Relaxed structures: NbCu2

In NbCu2, a fraction x of the Cu atoms was replaced by Ag. Every composition used one cell of 6 atoms with 4 of these sites, and the atoms and the lattice relaxed.

NbCu2 (P6/mmm), relaxed in r2SCAN-L (VASP):
{"group": "P6/mmm", "cell": {"a": 4.279, "c": 2.6}, "sites": [["Cu", "2d", "1/3", "2/3", 0.5], ["Nb", "1a", 0, 0, 0]]}

NbCu2 (P6/mmm), relaxed in vdW-DF (SIESTA):
{"group": "P6/mmm", "cell": {"a": 4.345, "c": 2.627}, "sites": [["Cu", "2d", "1/3", "2/3", 0.5], ["Nb", "1a", 0, 0, 0]]}

Nb2Cu3Ag (P-6m2), relaxed in r2SCAN (our DFT code):
{"group": "P-6m2", "cell": {"a": 4.381, "c": 5.225}, "sites": [["Ag", "1a", 0, 0, 0], ["Cu", "1b", 0, 0, 0.5], ["Cu", "1c", "1/3", "2/3", 0], ["Cu", "1d", "1/3", "2/3", 0.5], ["Nb", "2i", "2/3", "1/3", 0.2557]]}

Nb2Cu3Ag (P-6m2), relaxed in PBEsol (our DFT code):
{"group": "P-6m2", "cell": {"a": 4.346, "c": 5.203}, "sites": [["Ag", "1a", 0, 0, 0], ["Cu", "1b", 0, 0, 0.5], ["Cu", "1c", "1/3", "2/3", 0], ["Cu", "1d", "1/3", "2/3", 0.5], ["Nb", "2i", "2/3", "1/3", 0.2553]]}

Nb2Cu3Ag (P-6m2), relaxed in HSE06 (our DFT code):
{"group": "P-6m2", "cell": {"a": 4.412, "c": 5.177}, "sites": [["Ag", "1a", 0, 0, 0], ["Cu", "1b", 0, 0, 0.5], ["Cu", "1c", "1/3", "2/3", 0], ["Cu", "1d", "1/3", "2/3", 0.5], ["Nb", "2i", "2/3", "1/3", 0.2559]]}

NbCuAg (P63/mmc), relaxed in PBEsol (our DFT code):
{"group": "P6_3/mmc", "cell": {"a": 4.446, "c": 5.247}, "sites": [["Ag", "2c", "1/3", "2/3", 0.25], ["Cu", "2d", "1/3", "2/3", 0.75], ["Nb", "2a", 0, 0, 0]]}

NbCuAg (P63/mmc), relaxed in r2SCAN-L (VASP):
{"group": "P6_3/mmc", "cell": {"a": 4.51, "c": 5.296}, "sites": [["Ag", "2c", "1/3", "2/3", 0.25], ["Cu", "2d", "1/3", "2/3", 0.75], ["Nb", "2a", 0, 0, 0]]}

NbCuAg (P63/mmc), relaxed in HSE06 (our DFT code):
{"group": "P6_3/mmc", "cell": {"a": 4.511, "c": 5.228}, "sites": [["Ag", "2c", "1/3", "2/3", 0.25], ["Cu", "2d", "1/3", "2/3", 0.75], ["Nb", "2a", 0, 0, 0]]}

NbCuAg (P63/mmc), relaxed in vdW-DF (SIESTA):
{"group": "P6_3/mmc", "cell": {"a": 4.594, "c": 5.363}, "sites": [["Ag", "2c", "1/3", "2/3", 0.25], ["Cu", "2d", "1/3", "2/3", 0.75], ["Nb", "2a", 0, 0, 0]]}

Nb2CuAg3 (P-6m2), relaxed in PBEsol (our DFT code):
{"group": "P-6m2", "cell": {"a": 4.548, "c": 5.319}, "sites": [["Ag", "1c", "1/3", "2/3", 0], ["Ag", "1d", "1/3", "2/3", 0.5], ["Ag", "1e", "2/3", "1/3", 0], ["Cu", "1f", "2/3", "1/3", 0.5], ["Nb", "2g", 0, 0, 0.2548]]}

Nb2CuAg3 (P-6m2), relaxed in HSE06 (our DFT code):
{"group": "P-6m2", "cell": {"a": 4.612, "c": 5.327}, "sites": [["Ag", "1c", "1/3", "2/3", 0], ["Ag", "1d", "1/3", "2/3", 0.5], ["Ag", "1e", "2/3", "1/3", 0], ["Cu", "1f", "2/3", "1/3", 0.5], ["Nb", "2g", 0, 0, 0.2593]]}

NbAg2 (P6/mmm), relaxed in r2SCAN-L (VASP):
{"group": "P6/mmm", "cell": {"a": 4.715, "c": 2.715}, "sites": [["Ag", "2d", "1/3", "2/3", 0.5], ["Nb", "1a", 0, 0, 0]]}

NbAg2 (P6/mmm), relaxed in vdW-DF (SIESTA):
{"group": "P6/mmm", "cell": {"a": 4.798, "c": 2.753}, "sites": [["Ag", "2d", "1/3", "2/3", 0.5], ["Nb", "1a", 0, 0, 0]]}
